Relaxed structures from a DFT study of one Ne atom in amorphous Si4O5N2

They can include metastable forms, forms that only their symmetry keeps from distorting, and reference structures, such as a clean host or a free molecule. Many lattices were held, and may come from another functional. Learned potentials proposed many of the starting structures, and made any amorphous part.

A cell of the film with one added Ne (20 N, 1 Ne, 50 O and 40 Si atoms), relaxed in r2SCAN+rVV10:
111
Lattice="11.5754 -0.0399 0.2041 -0.0436 11.2367 -0.0769 0.205 -0.0752 11.602" pbc="T T T"
N 1.151 5.137 0.271
O 4.815 6.017 0.339
Si 11.485 6.28 0.255
O 3.186 8.762 0.269
O 0.662 7.749 0.384
O 8.957 7.994 0.437
O 8.938 1.248 0.521
Si 10.397 0.543 0.689
O 6.298 0.981 0.992
Si 1.976 8.296 1.223
O 6.076 8.756 1.37
N 10.296 5.962 1.529
Si 2.426 0.088 1.764
Si 4.163 6.007 1.83
Si 1.83 5.392 1.898
Si 9.469 7.473 1.886
O 11.119 3.137 2.014
N 2.666 6.896 1.955
N 1.494 9.803 1.998
O 3.963 11.076 2.031
N 3.27 4.471 2.171
N 10.985 0.37 2.307
Si 5.314 0.807 2.279
N 1.918 1.646 2.439
O 10.499 8.678 2.408
Si 10.711 4.641 2.602
Si 0.19 1.887 2.666
O 4.668 2.233 2.716
Si 6.431 7.843 2.664
Si 11.449 9.978 2.728
O 5.362 6.603 2.754
N 8.102 7.316 2.897
Si 3.19 2.885 2.95
N 0.619 5.295 3.103
O 6.196 0.111 3.422
O 9.651 4.294 3.808
N 6.507 8.733 4.154
O 11.554 10.088 4.345
N 11.429 2.339 4.508
Si 8.05 8.008 4.487
N 2.75 3.073 4.604
O 9.098 9.213 4.623
Si 6.239 10.343 4.606
Si 0.555 5.829 4.732
O 8.672 1.97 4.796
Si 9.866 3.073 4.879
Ne 6.155 4.182 4.878
Si 1.131 2.997 5.263
O 10.632 6.48 5.291
Si 10.328 9.937 5.36
N 1.362 7.118 5.514
O 4.952 10.429 5.579
O 7.385 11.01 5.553
O 0.708 4.519 5.67
O 8.105 6.976 5.724
O 9.99 0.117 6.04
Si 8.549 0.851 5.992
O 4.565 1.704 6.114
Si 3.324 2.718 6.2
O 9.832 3.562 6.436
Si 11.341 7.484 6.39
O 10.718 8.947 6.55
N 1.705 2.28 6.72
Si 4.822 0.289 6.829
Si 1.884 7.208 7.148
O 2.606 8.636 7.199
O 3.803 3.856 7.253
Si 7.997 6.655 7.299
N 8.427 1.545 7.548
O 7.194 5.275 7.559
O 3.46 11.079 7.551
O 2.816 6.109 7.793
N 0.279 7.243 7.807
O 6.017 0.395 7.918
Si 9.562 2.816 7.874
O 7.117 7.864 7.888
O 9.395 6.571 8.116
Si 3.436 9.587 8.144
Si 1.036 2.437 8.294
O 4.959 9.079 8.327
O 10.983 2.317 8.443
O 6.328 2.938 8.445
Si 3.002 4.646 8.42
Si 7.029 1.476 8.54
Si 7.222 4.237 8.806
Si 5.897 7.928 8.918
O 8.789 3.769 8.954
N 1.553 3.912 9.036
Si 10.557 7.19 9.11
O 1.63 1.221 9.222
O 5.033 6.602 9.18
O 2.795 9.641 9.601
O 9.874 8.581 9.669
N 3.681 4.655 10.009
O 7.379 1.239 10.104
O 6.575 4.83 10.169
Si 5.091 5.502 10.389
O 10.995 6.282 10.4
O 6.529 8.104 10.397
Si 2.183 4.097 10.677
Si 1.706 1.257 10.84
Si 3.524 10.022 10.98
O 5.147 10.229 10.999
Si 9.338 9.212 11.077
O 2.376 2.646 11.344
N 7.876 10.141 11.263
Si 7.727 0.601 11.548
O 11.719 1.289 11.483
Si 6.408 9.287 11.468
N 2.642 0.085 11.636
O 10.506 10.208 11.593

A cell of the film with one added Ne (20 N, 1 Ne, 50 O and 40 Si atoms), relaxed in r2SCAN+rVV10:
111
Lattice="11.5754 -0.0399 0.2041 -0.0436 11.2367 -0.0769 0.205 -0.0752 11.602" pbc="T T T"
N 1.15 5.135 0.273
O 4.815 6.014 0.341
Si 11.484 6.278 0.257
O 3.186 8.759 0.271
O 0.662 7.746 0.387
O 8.956 7.992 0.439
O 8.936 1.247 0.526
Si 10.396 0.541 0.691
O 6.296 0.981 0.994
Si 1.976 8.293 1.226
O 6.074 8.754 1.373
N 10.296 5.96 1.531
Ne 7.162 4.13 1.581
Si 2.425 0.086 1.767
Si 4.163 6.003 1.832
Si 1.83 5.39 1.9
Si 9.468 7.471 1.888
O 11.117 3.135 2.016
N 2.666 6.894 1.958
N 1.494 9.801 2.001
O 3.962 11.076 2.033
N 3.269 4.468 2.173
N 10.984 0.367 2.308
Si 5.313 0.807 2.281
N 1.917 1.643 2.441
O 10.498 8.675 2.41
Si 10.711 4.638 2.604
Si 0.188 1.884 2.668
O 4.668 2.233 2.72
Si 6.43 7.841 2.666
Si 11.449 9.976 2.731
O 5.362 6.6 2.757
N 8.101 7.314 2.9
Si 3.188 2.883 2.953
N 0.618 5.293 3.105
O 6.196 0.11 3.424
O 9.651 4.292 3.811
N 6.506 8.732 4.156
O 11.554 10.086 4.347
N 11.427 2.336 4.51
Si 8.05 8.008 4.489
N 2.747 3.07 4.607
O 9.098 9.214 4.623
Si 6.238 10.342 4.608
Si 0.553 5.827 4.734
O 8.67 1.969 4.798
Si 9.866 3.071 4.881
Si 1.128 2.994 5.265
O 10.631 6.479 5.293
Si 10.327 9.936 5.361
N 1.361 7.116 5.516
O 4.951 10.427 5.581
O 7.385 11.008 5.556
O 0.707 4.516 5.671
O 8.106 6.977 5.727
O 9.989 0.117 6.041
Si 8.548 0.849 5.995
O 4.563 1.702 6.116
Si 3.32 2.714 6.203
O 9.834 3.557 6.439
Si 11.339 7.483 6.392
O 10.716 8.946 6.551
N 1.701 2.278 6.722
Si 4.821 0.287 6.832
Si 1.883 7.206 7.15
O 2.606 8.633 7.201
O 3.799 3.853 7.256
Si 7.996 6.653 7.301
N 8.426 1.543 7.55
O 7.194 5.271 7.557
O 3.459 11.077 7.552
O 2.814 6.106 7.795
N 0.277 7.242 7.809
O 6.016 0.394 7.921
Si 9.561 2.813 7.877
O 7.115 7.86 7.891
O 9.393 6.568 8.12
Si 3.436 9.585 8.146
Si 1.033 2.434 8.297
O 4.959 9.078 8.33
O 10.981 2.313 8.448
O 6.327 2.936 8.45
Si 3 4.643 8.423
Si 7.029 1.474 8.543
Si 7.221 4.236 8.808
Si 5.895 7.927 8.922
O 8.789 3.767 8.958
N 1.551 3.909 9.039
Si 10.556 7.188 9.112
O 1.629 1.218 9.225
O 5.029 6.601 9.183
O 2.794 9.639 9.603
O 9.872 8.58 9.671
N 3.68 4.652 10.012
O 7.381 1.238 10.106
O 6.574 4.831 10.169
Si 5.09 5.5 10.391
O 10.993 6.281 10.402
O 6.527 8.102 10.4
Si 2.182 4.094 10.68
Si 1.705 1.255 10.843
Si 3.523 10.02 10.982
O 5.146 10.228 11.002
Si 9.336 9.21 11.079
O 2.374 2.644 11.347
N 7.874 10.139 11.267
O 11.717 1.287 11.485
Si 6.407 9.285 11.471
N 2.64 0.082 11.638
Si 7.726 0.6 11.552
O 10.504 10.206 11.595

A cell of the film with one added Ne (20 N, 1 Ne, 50 O and 40 Si atoms), relaxed in r2SCAN+rVV10:
111
Lattice="11.5754 -0.0399 0.2041 -0.0436 11.2367 -0.0769 0.205 -0.0752 11.602" pbc="T T T"
N 1.149 5.134 0.274
O 4.811 6.016 0.338
Si 11.483 6.277 0.257
O 3.185 8.759 0.272
O 0.661 7.746 0.386
O 8.955 7.992 0.439
O 8.934 1.245 0.523
Si 10.394 0.541 0.691
O 6.296 0.978 0.995
Si 1.974 8.294 1.226
O 6.074 8.756 1.37
N 10.295 5.96 1.531
Si 2.424 0.085 1.766
Si 4.161 6.005 1.831
Si 1.829 5.39 1.902
Si 9.468 7.471 1.887
O 11.117 3.135 2.017
N 2.665 6.895 1.959
N 1.492 9.801 2.001
O 3.961 11.075 2.033
N 3.269 4.469 2.175
N 10.982 0.368 2.308
Si 5.311 0.806 2.281
N 1.916 1.643 2.441
O 10.497 8.675 2.409
Si 10.71 4.639 2.604
Si 0.187 1.884 2.668
O 4.666 2.232 2.719
Si 6.43 7.843 2.663
Si 11.447 9.976 2.73
O 5.362 6.602 2.753
N 8.101 7.315 2.898
Si 3.187 2.883 2.953
N 0.617 5.293 3.106
O 6.194 0.111 3.425
O 9.65 4.292 3.811
N 6.506 8.734 4.153
O 11.553 10.088 4.347
N 11.426 2.336 4.51
Si 8.049 8.009 4.487
N 2.746 3.07 4.608
O 9.096 9.215 4.622
Si 6.237 10.343 4.608
Si 0.552 5.827 4.735
O 8.668 1.97 4.799
Si 9.864 3.07 4.881
Si 1.127 2.994 5.265
O 10.63 6.48 5.292
Si 10.326 9.937 5.361
N 1.36 7.115 5.517
O 4.949 10.426 5.581
O 7.383 11.008 5.557
O 0.705 4.516 5.672
O 8.106 6.978 5.725
Ne 4.878 6.466 5.772
O 9.988 0.118 6.041
Si 8.546 0.849 5.995
O 4.561 1.702 6.117
Si 3.318 2.715 6.204
O 9.833 3.556 6.44
Si 11.338 7.483 6.391
O 10.715 8.946 6.55
N 1.7 2.277 6.723
Si 4.818 0.286 6.831
Si 1.879 7.205 7.152
O 2.605 8.632 7.199
O 3.795 3.856 7.255
Si 7.995 6.651 7.299
N 8.424 1.542 7.551
O 7.194 5.269 7.555
O 3.456 11.076 7.552
O 2.802 6.106 7.807
N 0.273 7.244 7.808
O 6.013 0.394 7.92
Si 9.559 2.812 7.878
O 7.112 7.859 7.888
O 9.391 6.567 8.119
Si 3.434 9.584 8.145
Si 1.031 2.432 8.298
O 4.957 9.075 8.326
O 10.979 2.311 8.448
O 6.325 2.937 8.448
Si 2.996 4.641 8.425
Si 7.026 1.474 8.543
Si 7.219 4.235 8.806
Si 5.892 7.924 8.918
O 8.787 3.766 8.957
N 1.548 3.906 9.042
Si 10.553 7.187 9.111
O 1.627 1.216 9.225
O 5.027 6.597 9.177
O 2.792 9.636 9.602
O 9.87 8.579 9.67
N 3.679 4.649 10.013
O 7.376 1.238 10.106
O 6.573 4.831 10.168
Si 5.088 5.5 10.389
O 10.993 6.281 10.401
O 6.523 8.1 10.397
Si 2.181 4.092 10.681
Si 1.704 1.254 10.843
Si 3.521 10.019 10.981
O 5.144 10.227 10.999
Si 9.334 9.21 11.078
O 2.373 2.642 11.348
N 7.872 10.138 11.262
Si 7.724 0.598 11.55
O 11.717 1.287 11.485
Si 6.405 9.284 11.467
N 2.638 0.081 11.638
O 10.502 10.206 11.595

A cell of the film with one added Ne (20 N, 1 Ne, 50 O and 40 Si atoms), relaxed in r2SCAN+rVV10:
111
Lattice="11.5754 -0.0399 0.2041 -0.0436 11.2367 -0.0769 0.205 -0.0752 11.602" pbc="T T T"
N 1.142 5.131 0.271
O 4.815 6.015 0.342
Si 11.477 6.274 0.255
O 3.182 8.758 0.266
O 0.654 7.745 0.377
O 8.953 7.992 0.439
O 8.935 1.247 0.528
Si 10.395 0.541 0.693
O 6.295 0.976 0.999
Si 1.968 8.292 1.216
O 6.071 8.758 1.374
N 10.291 5.958 1.531
Si 2.422 0.084 1.764
Si 4.156 6.006 1.831
Si 1.824 5.387 1.898
N 2.657 6.891 1.947
Si 9.464 7.47 1.888
O 11.114 3.134 2.018
N 1.486 9.8 1.99
O 3.959 11.073 2.035
N 3.265 4.468 2.173
N 10.979 0.367 2.311
Si 5.31 0.804 2.285
N 1.914 1.642 2.44
O 10.496 8.673 2.409
Si 10.707 4.637 2.604
Si 0.186 1.883 2.669
O 4.664 2.232 2.719
Si 6.425 7.845 2.668
Si 11.445 9.974 2.729
O 5.352 6.607 2.758
N 8.096 7.316 2.899
Si 3.185 2.882 2.952
N 0.614 5.292 3.105
O 6.191 0.113 3.432
O 9.648 4.29 3.811
Ne 3.425 8.733 4.118
N 6.507 8.736 4.158
O 11.557 10.083 4.346
N 11.427 2.335 4.511
Si 8.05 8.011 4.488
N 2.747 3.068 4.607
O 9.1 9.215 4.62
Si 6.241 10.345 4.615
Si 0.549 5.824 4.735
O 8.671 1.967 4.803
Si 9.866 3.07 4.883
Si 1.128 2.992 5.265
O 10.626 6.474 5.294
Si 10.33 9.935 5.361
N 1.355 7.111 5.52
O 4.962 10.434 5.595
O 7.392 11.006 5.56
O 0.705 4.514 5.672
O 8.104 6.981 5.726
O 9.995 0.116 6.043
Si 8.553 0.848 6
O 4.566 1.708 6.124
Si 3.32 2.717 6.204
O 9.834 3.558 6.44
Si 11.334 7.477 6.395
O 10.714 8.942 6.55
N 1.703 2.278 6.723
Si 4.824 0.294 6.842
Si 1.878 7.209 7.152
O 2.601 8.638 7.196
O 3.796 3.861 7.253
Si 7.993 6.656 7.3
N 8.43 1.542 7.556
O 7.191 5.274 7.556
O 3.458 11.082 7.556
O 2.812 6.113 7.801
N 0.274 7.243 7.812
O 6.017 0.396 7.931
Si 9.562 2.816 7.879
O 7.112 7.863 7.891
O 9.391 6.571 8.117
Si 3.432 9.587 8.144
Si 1.034 2.436 8.297
O 4.954 9.077 8.328
O 10.981 2.316 8.45
O 6.329 2.939 8.449
Si 2.998 4.648 8.424
Si 7.032 1.477 8.549
Si 7.221 4.239 8.807
Si 5.892 7.928 8.921
O 8.788 3.771 8.956
N 1.55 3.911 9.038
Si 10.552 7.188 9.113
O 1.627 1.22 9.226
O 5.028 6.601 9.182
O 2.79 9.639 9.6
O 9.869 8.58 9.672
N 3.678 4.654 10.013
O 7.38 1.243 10.113
O 6.574 4.833 10.169
Si 5.089 5.502 10.392
O 10.984 6.276 10.401
O 6.525 8.103 10.4
Si 2.18 4.095 10.679
Si 1.705 1.255 10.843
Si 3.521 10.02 10.979
O 5.144 10.228 11
Si 9.333 9.21 11.08
O 2.374 2.644 11.346
N 7.872 10.14 11.266
O 11.718 1.285 11.488
Si 6.404 9.286 11.471
N 2.641 0.084 11.636
Si 7.725 0.6 11.555
O 10.502 10.206 11.596

A cell of the film with one added Ne (20 N, 1 Ne, 50 O and 40 Si atoms), relaxed in r2SCAN+rVV10:
111
Lattice="11.5754 -0.0399 0.2041 -0.0436 11.2367 -0.0769 0.205 -0.0752 11.602" pbc="T T T"
N 2.425 0.184 0.051
N 1.137 5.159 0.289
Si 11.47 6.299 0.273
O 3.17 8.781 0.278
O 4.806 6.037 0.356
O 0.646 7.769 0.398
O 8.927 1.262 0.537
O 8.935 8.01 0.462
Si 10.386 0.555 0.702
O 6.286 1.002 1.007
Si 1.962 8.315 1.235
O 6.057 8.777 1.388
N 10.283 5.98 1.547
Si 2.414 0.107 1.781
Si 4.149 6.027 1.846
Si 1.817 5.412 1.915
Si 9.454 7.49 1.908
O 11.109 3.155 2.029
N 2.653 6.917 1.969
N 1.483 9.822 2.013
O 3.952 11.095 2.047
N 3.257 4.491 2.188
N 10.974 0.386 2.32
Si 5.302 0.828 2.294
O 10.488 8.693 2.425
N 1.906 1.664 2.456
Si 10.7 4.658 2.617
Si 0.178 1.903 2.681
O 4.655 2.254 2.731
Si 6.415 7.864 2.681
Si 11.438 9.994 2.744
O 5.346 6.623 2.772
N 8.085 7.335 2.917
Si 3.177 2.905 2.967
N 0.606 5.313 3.119
O 6.187 0.134 3.437
O 9.639 4.308 3.82
N 6.489 8.756 4.171
O 11.543 10.103 4.361
N 11.417 2.355 4.524
Si 8.033 8.033 4.503
N 2.738 3.091 4.621
O 9.079 9.24 4.627
Si 6.225 10.368 4.622
Si 0.539 5.845 4.749
O 8.659 1.988 4.812
Si 9.854 3.09 4.893
Si 1.119 3.014 5.279
O 10.613 6.489 5.307
Si 10.311 9.953 5.37
N 1.341 7.137 5.534
O 4.937 10.459 5.592
O 7.372 11.03 5.572
O 0.696 4.535 5.686
O 8.091 7.004 5.742
Si 8.539 0.869 6.009
O 9.979 0.135 6.051
O 4.556 1.735 6.14
Si 3.311 2.745 6.219
O 9.82 3.581 6.45
Si 11.316 7.495 6.408
O 10.685 8.954 6.557
N 1.694 2.304 6.738
Si 4.811 0.315 6.847
Si 1.862 7.236 7.167
O 2.577 8.669 7.213
O 3.784 3.892 7.267
Si 7.979 6.674 7.315
N 8.421 1.563 7.566
O 7.173 5.294 7.569
O 3.449 11.105 7.567
O 2.8 6.145 7.819
N 0.257 7.265 7.826
O 6.009 0.413 7.934
Si 9.551 2.84 7.889
O 7.104 7.884 7.909
O 9.378 6.578 8.128
Si 3.419 9.611 8.157
Si 1.027 2.471 8.312
O 4.938 9.092 8.338
Si 2.989 4.679 8.439
O 10.975 2.357 8.463
O 6.316 2.954 8.461
Si 7.022 1.494 8.556
Ne 11.05 10.793 8.63
Si 7.206 4.257 8.819
Si 5.879 7.947 8.934
O 8.774 3.792 8.967
N 1.539 3.946 9.054
Si 10.535 7.198 9.128
O 1.635 1.262 9.241
O 5.021 6.617 9.194
O 2.777 9.669 9.613
O 9.836 8.578 9.693
N 3.67 4.676 10.028
O 7.373 1.257 10.12
O 6.563 4.849 10.184
Si 5.081 5.522 10.406
O 10.978 6.294 10.417
O 6.505 8.124 10.415
Si 2.17 4.122 10.695
Si 1.696 1.283 10.858
Si 3.508 10.044 10.993
O 5.131 10.252 11.013
Si 9.316 9.224 11.098
N 7.858 10.158 11.281
O 2.357 2.673 11.368
O 11.706 1.299 11.491
Si 6.389 9.307 11.485
Si 7.716 0.618 11.565
O 10.489 10.219 11.607

A cell of the film with one added Ne (20 N, 1 Ne, 50 O and 40 Si atoms), relaxed in r2SCAN+rVV10:
111
Lattice="11.5754 -0.0399 0.2041 -0.0436 11.2367 -0.0769 0.205 -0.0752 11.602" pbc="T T T"
N 1.148 5.126 0.268
O 4.811 5.994 0.33
Si 11.484 6.271 0.254
O 3.187 8.747 0.266
O 0.663 7.738 0.382
O 8.949 7.976 0.433
O 8.934 1.222 0.519
Si 10.393 0.517 0.689
O 6.294 0.966 0.985
Si 1.977 8.281 1.221
O 6.07 8.743 1.365
N 10.297 5.951 1.529
Si 2.425 0.071 1.759
Si 4.161 5.987 1.823
Si 1.828 5.376 1.894
Si 9.465 7.458 1.883
O 11.124 3.12 2.014
N 2.666 6.88 1.951
N 1.495 9.787 1.996
O 3.962 11.059 2.025
N 3.266 4.453 2.167
N 10.982 0.35 2.306
Si 5.312 0.792 2.273
N 1.917 1.627 2.434
O 10.497 8.661 2.402
Si 10.711 4.625 2.598
Si 0.19 1.867 2.662
O 4.666 2.217 2.712
O 5.361 6.584 2.744
Si 6.426 7.827 2.657
Si 11.449 9.959 2.727
Si 3.186 2.867 2.947
N 8.097 7.303 2.892
N 0.617 5.279 3.099
O 6.194 0.097 3.416
O 9.649 4.273 3.8
N 6.497 8.717 4.148
O 11.554 10.063 4.345
N 11.427 2.317 4.503
Si 8.044 8 4.479
N 2.745 3.051 4.601
O 9.09 9.208 4.603
Si 6.231 10.328 4.6
Si 0.549 5.811 4.728
O 8.667 1.948 4.785
Si 9.863 3.049 4.867
Si 1.125 2.977 5.258
O 10.623 6.454 5.286
Si 10.32 9.919 5.351
N 1.349 7.104 5.51
O 7.378 10.989 5.549
O 4.943 10.417 5.572
O 0.707 4.501 5.665
O 8.105 6.976 5.721
O 9.987 0.1 6.031
Si 8.543 0.83 5.984
O 4.56 1.691 6.12
Si 3.315 2.701 6.199
O 9.834 3.536 6.424
Si 11.324 7.462 6.385
O 10.691 8.921 6.541
N 1.696 2.263 6.717
Si 4.816 0.272 6.828
Si 1.87 7.197 7.143
O 3.788 3.847 7.246
O 2.59 8.626 7.193
Si 7.987 6.643 7.293
N 8.421 1.522 7.539
O 7.174 5.265 7.537
O 3.454 11.064 7.549
O 2.801 6.099 7.793
N 0.265 7.23 7.801
O 6.013 0.371 7.917
Si 9.553 2.795 7.86
O 7.109 7.851 7.887
O 9.383 6.551 8.115
Si 3.426 9.571 8.14
Si 1.025 2.421 8.29
O 4.947 9.059 8.32
O 10.971 2.3 8.443
O 6.315 2.916 8.427
Si 2.987 4.634 8.415
Si 7.024 1.457 8.533
Si 7.203 4.222 8.78
O 8.769 3.758 8.919
Si 5.886 7.911 8.914
N 1.539 3.898 9.032
Si 10.546 7.176 9.105
O 1.623 1.206 9.218
O 5.022 6.584 9.172
O 2.787 9.622 9.598
O 9.859 8.568 9.661
N 3.67 4.638 10.002
O 7.379 1.23 10.098
O 6.564 4.809 10.149
Si 5.082 5.483 10.379
O 10.993 6.281 10.398
O 6.516 8.084 10.394
Si 2.173 4.082 10.672
Si 1.701 1.239 10.836
Si 3.52 10.006 10.974
O 5.143 10.216 10.989
Ne 10.224 3.622 11.129
Si 9.328 9.193 11.072
O 2.361 2.631 11.341
N 7.868 10.123 11.253
Si 7.723 0.583 11.541
O 11.716 1.257 11.481
Si 6.401 9.27 11.461
N 2.641 0.07 11.631
O 10.499 10.183 11.593

A cell of the film with one added Ne (20 N, 1 Ne, 50 O and 40 Si atoms), relaxed in r2SCAN+rVV10:
111
Lattice="11.6314 -0.2561 0.1706 -0.2457 10.8403 -0.216 0.1691 -0.2202 11.2723" pbc="T T T"
Si 8.266 3.304 0.134
O 3.532 6.298 0.119
O 6.783 9.877 0.192
N 11.215 9.066 0.443
N 8.325 8.072 0.641
O 5.25 1.012 0.849
O 2.014 8.173 0.834
O 7.912 4.719 0.881
O 10.815 0.747 0.971
O 5.396 4.91 1.018
N 2.617 1.889 1.254
O 8.944 2.397 1.302
Si 9.832 8.466 1.319
Si 2.999 7.052 1.459
Si 0.612 8.663 1.491
Si 7.586 9.438 1.571
O 0.091 3.08 1.832
Si 4.085 1.354 1.931
Si 6.729 4.992 1.93
Si 10.362 1.901 1.974
N 10.853 7.414 2.213
N 9.075 9.701 2.349
Si 1.543 2.595 2.434
O 4.261 7.539 2.392
O 2.055 6.268 2.496
O 6.673 6.449 2.628
O 6.439 9.672 2.673
O 4.527 2.61 2.842
N 1.064 9.539 2.853
O 3.761 0.106 2.959
O 6.788 3.881 3.097
O 2.032 3.876 3.316
Si 5.332 6.903 3.437
N 1.403 1.36 3.611
N 10.174 1.368 3.582
Si 1.434 5.323 3.645
Si 2.334 -0.091 3.722
O 6.609 1.354 3.651
O 11.439 5.163 3.675
Si 10.667 6.601 3.698
Si 5.839 2.756 3.751
Si 9.604 -0.237 3.989
Si 6.717 -0.165 4.154
O 4.673 5.603 4.203
O 9.122 6.357 4.177
Si 0.329 9.395 4.425
Si 11.55 1.108 4.633
O 5.892 7.863 4.601
N 10.737 10.314 4.768
N 7.957 10.554 4.778
N 11.514 7.539 4.895
O 5.23 10.312 4.892
N 1.802 10.091 5.143
O 1.713 5.857 5.182
N 5.411 3.193 5.356
Si 5.379 4.934 5.522
O 6.871 5.55 5.527
Si 8.45 5.803 5.558
O 0.123 2.324 5.74
Si 5.28 8.888 5.669
O 9.111 4.363 5.871
Si 0.766 6.961 5.937
O 3.795 8.444 5.989
O 9.092 1.87 6.388
Si 8.195 0.547 6.502
Si 2.499 9.275 6.49
O 6.727 1.185 6.705
Si 5.412 2.116 6.712
O 8.769 6.817 6.784
O 4.623 5.37 6.886
O 1.495 8.061 6.864
O 6.136 9.013 7.014
O 4.235 1.039 7.059
Si 9.066 3.325 7.092
O 11.296 6.086 7.106
Si 11.547 1.998 7.515
N 8.313 10.465 7.699
O 11.146 0.43 7.833
Si 10.043 6.895 7.788
O 2.909 9.974 7.925
N 10.482 3.27 7.993
O 10.306 8.499 7.994
O 1.31 2.67 8.069
N 5.337 3.079 8.087
O 7.875 3.733 8.145
Si 9.93 10.098 8.237
Si 4.508 4.569 8.3
Si 6.856 9.714 8.288
Si 4.239 0.287 8.539
O 2.958 4.627 8.716
Ne 4.059 7.592 8.904
Si 6.591 3.528 9.148
O 9.818 5.872 9.068
N 5.883 -0.086 9.209
Si 1.652 3.807 9.188
O 7.399 8.47 9.208
Si 10.489 4.375 9.312
O 0.425 4.814 9.518
N 5.61 4.942 9.581
O 10.149 10.278 9.828
N 3.96 1.218 9.972
O 9.62 3.581 10.43
O 1.381 0.362 10.486
Si 5.676 1.092 10.529
N 6.98 2.438 10.475
O 1.923 2.997 10.538
Si 2.5 1.518 10.844
Si 7.255 8.16 10.778
Si 11.325 10.359 10.948
Si 5.248 5.707 11.052
O 6.079 7.102 11.069

A cell of the film with one added Ne (20 N, 1 Ne, 50 O and 40 Si atoms), relaxed in r2SCAN+rVV10:
111
Lattice="11.6314 -0.2561 0.1706 -0.2457 10.8403 -0.216 0.1691 -0.2202 11.2723" pbc="T T T"
Si 8.263 3.303 0.136
O 3.535 6.323 0.116
O 6.797 9.885 0.19
N 11.219 9.069 0.444
N 8.329 8.072 0.643
O 5.253 1.01 0.852
O 7.909 4.72 0.88
O 2.027 8.198 0.854
O 10.81 0.749 0.965
O 5.393 4.926 1.016
N 2.617 1.881 1.253
O 8.942 2.398 1.305
Si 9.837 8.467 1.319
Si 3.01 7.068 1.465
Si 0.615 8.672 1.497
Si 7.593 9.441 1.572
O 0.093 3.078 1.828
Si 4.086 1.351 1.933
Si 6.727 4.996 1.928
Si 10.362 1.901 1.972
N 10.859 7.416 2.211
Si 1.545 2.595 2.431
O 4.273 7.548 2.398
N 9.08 9.7 2.353
O 2.066 6.275 2.495
O 6.68 6.452 2.628
O 6.442 9.677 2.671
O 4.525 2.609 2.842
N 1.058 9.55 2.859
O 3.763 0.105 2.963
O 6.781 3.884 3.095
O 2.037 3.881 3.302
Si 5.343 6.908 3.44
N 1.407 1.366 3.615
N 10.177 1.368 3.581
Si 1.44 5.326 3.637
Si 2.335 -0.087 3.726
O 6.609 1.358 3.654
O 11.444 5.166 3.667
Si 10.67 6.602 3.695
Si 5.836 2.758 3.752
Si 9.608 -0.236 3.991
Si 6.719 -0.162 4.153
O 4.68 5.609 4.206
O 9.126 6.355 4.176
Si 0.331 9.398 4.432
Si 11.553 1.112 4.634
O 5.911 7.866 4.603
N 10.739 10.319 4.776
N 7.959 10.557 4.777
N 11.515 7.54 4.893
O 5.235 10.311 4.893
N 1.808 10.095 5.147
O 1.716 5.854 5.176
N 5.409 3.195 5.357
Si 5.382 4.936 5.525
O 6.876 5.549 5.53
Si 8.456 5.803 5.558
O 0.124 2.329 5.741
Si 5.29 8.887 5.669
O 9.117 4.365 5.872
Si 0.77 6.958 5.93
O 3.803 8.435 5.976
O 9.092 1.873 6.385
Si 8.197 0.55 6.5
Si 2.512 9.269 6.485
O 6.729 1.188 6.707
Si 5.411 2.117 6.715
O 8.778 6.818 6.784
O 1.501 8.062 6.847
O 4.624 5.375 6.887
O 6.137 9.013 7.019
O 4.239 1.034 7.064
Si 9.066 3.326 7.093
O 11.306 6.084 7.108
Si 11.548 1.998 7.515
N 8.319 10.466 7.694
O 11.15 0.43 7.832
Si 10.053 6.894 7.788
O 2.936 9.95 7.926
N 10.481 3.267 7.995
O 10.315 8.498 7.992
O 1.311 2.666 8.07
N 5.333 3.082 8.088
O 7.873 3.733 8.144
Si 9.935 10.097 8.233
Si 4.505 4.572 8.299
Si 6.865 9.715 8.288
Si 4.25 0.276 8.541
O 2.953 4.63 8.71
Si 6.589 3.531 9.149
O 9.826 5.872 9.068
N 5.894 -0.086 9.211
Si 1.653 3.802 9.189
O 7.416 8.474 9.206
Si 10.487 4.37 9.314
O 0.421 4.797 9.527
Ne 1.619 7.384 9.479
N 5.606 4.949 9.58
O 10.15 10.276 9.825
N 3.964 1.207 9.973
O 9.614 3.579 10.43
O 1.381 0.362 10.482
Si 5.68 1.089 10.531
N 6.976 2.441 10.476
O 1.939 2.994 10.537
Si 2.505 1.512 10.842
Si 7.265 8.167 10.776
Si 11.325 10.36 10.945
Si 5.248 5.721 11.047
O 6.082 7.115 11.057
